Relaxed structures from a DFT study of the aqueous cleavage of the B-N bond of B(OH)2-NHSiH3 (a cluster model of SiBN) by H3PO4; 3 further explicit waters

They can include metastable forms and fragments. Learned potentials proposed many of the starting structures.

The reactants' complex (1 B, 15 H, 1 N, 9 O, 1 P and 1 Si atoms, singlet), relaxed in B3LYP-D4 in a continuum of water:
28
pbc="F F F"
O 0.294 2.135 -1.126
B -0.871 1.388 -1.032
O -1.185 0.829 0.186
N -1.746 1.158 -2.133
Si -3.226 0.247 -2.086
O 0.458 1.199 2.261
P 1.478 0.182 2.638
O 2.066 0.351 4.1
O 2.79 0.235 1.805
O 0.91 -1.286 2.629
O -0.613 -1.813 0.574
O 2.497 0.43 -0.68
O 1.319 -1.908 -1.415
H 0.433 2.539 -1.996
H -0.553 1.038 0.925
H -1.479 1.563 -3.029
H -2.988 -1.159 -1.672
H -4.202 0.838 -1.136
H -3.797 0.266 -3.453
H 2.668 0.324 0.764
H 1.404 0.345 4.812
H -1.008 -0.931 0.369
H -1.352 -2.431 0.683
H 1.788 1.091 -0.835
H 2.107 -0.432 -0.982
H 0.296 -1.518 1.857
H 1.895 -2.678 -1.295
H 0.616 -2.002 -0.731

The products' complex (1 B, 15 H, 1 N, 9 O, 1 P and 1 Si atoms, singlet), relaxed in B3LYP-D4 in a continuum of water:
28
pbc="F F F"
O 1.397 2.576 -0.798
B 0.791 1.376 -0.933
O -0.004 1.13 -2.035
N -0.878 -2.452 -0.182
Si 0.228 -3.122 -1.463
O 0.648 -1.348 1.762
P 1.075 0.073 1.524
O 0.06 1.106 2.18
O 2.458 0.462 1.949
O 0.877 0.304 -0.062
O 3.123 2.928 1.211
O -2.44 0.681 1.478
O -2.268 -0.176 -1.124
H 2.017 2.714 -0.029
H -2.979 1.484 1.536
H -1.502 -3.164 0.217
H 1.098 -4.098 -0.781
H 0.975 -1.974 -2.002
H -0.639 -3.755 -2.475
H -1.484 -1.68 -0.55
H -0.905 0.953 1.929
H -1.554 0.32 -1.586
H 2.804 3.563 1.87
H 2.942 2.029 1.601
H -0.047 1.877 -2.652
H -2.451 0.425 0.523
H -0.318 -2.033 0.623
H -3.024 -0.199 -1.73

An intermediate (1 B, 15 H, 1 N, 9 O, 1 P and 1 Si atoms, singlet), relaxed in B3LYP-D4 in a continuum of water:
28
pbc="F F F"
O 0.035 -1.423 -1.435
B 0.785 -1.357 -0.206
O 2.191 -1.45 -0.428
N 0.288 -2.591 0.771
Si -1.345 -2.347 1.532
O 2.011 1.727 0.529
P 1.015 0.9 1.428
O 1.737 0.348 2.598
O -0.161 1.849 1.871
O 0.309 -0.145 0.511
O -2.04 2.148 0.112
O 1.123 2.588 -1.75
O -1.018 0.953 -2.127
H 0.466 -1.979 -2.099
H 2.718 -1.469 0.383
H 0.315 -3.457 0.217
H -2.236 -1.777 0.508
H -1.155 -1.457 2.689
H -1.814 -3.682 1.962
H -0.89 2 1.174
H 0.993 -2.73 1.509
H -1.735 1.722 -0.728
H -2.195 3.078 -0.114
H 0.793 3.497 -1.677
H 1.643 2.077 -0.354
H -0.662 0.042 -1.941
H -1.498 0.897 -2.966
H 0.329 2.038 -1.969

A reactant or product on its own (1 B, 4 H, 6 O and 1 P atoms, singlet), relaxed in B3LYP-D4 in a continuum of water:
12
pbc="F F F"
O 0.282 2.328 1.498
P 0.463 0.991 0.92
O 1.9 0.675 0.337
O 0.117 -0.129 1.98
O -0.437 0.741 -0.352
B -0.786 -0.446 -1.008
O -1.517 -0.388 -2.146
O -0.376 -1.618 -0.454
H 2.638 0.786 0.964
H 0.111 -1.039 1.623
H -1.74 0.513 -2.43
H -0.654 -2.414 -0.933
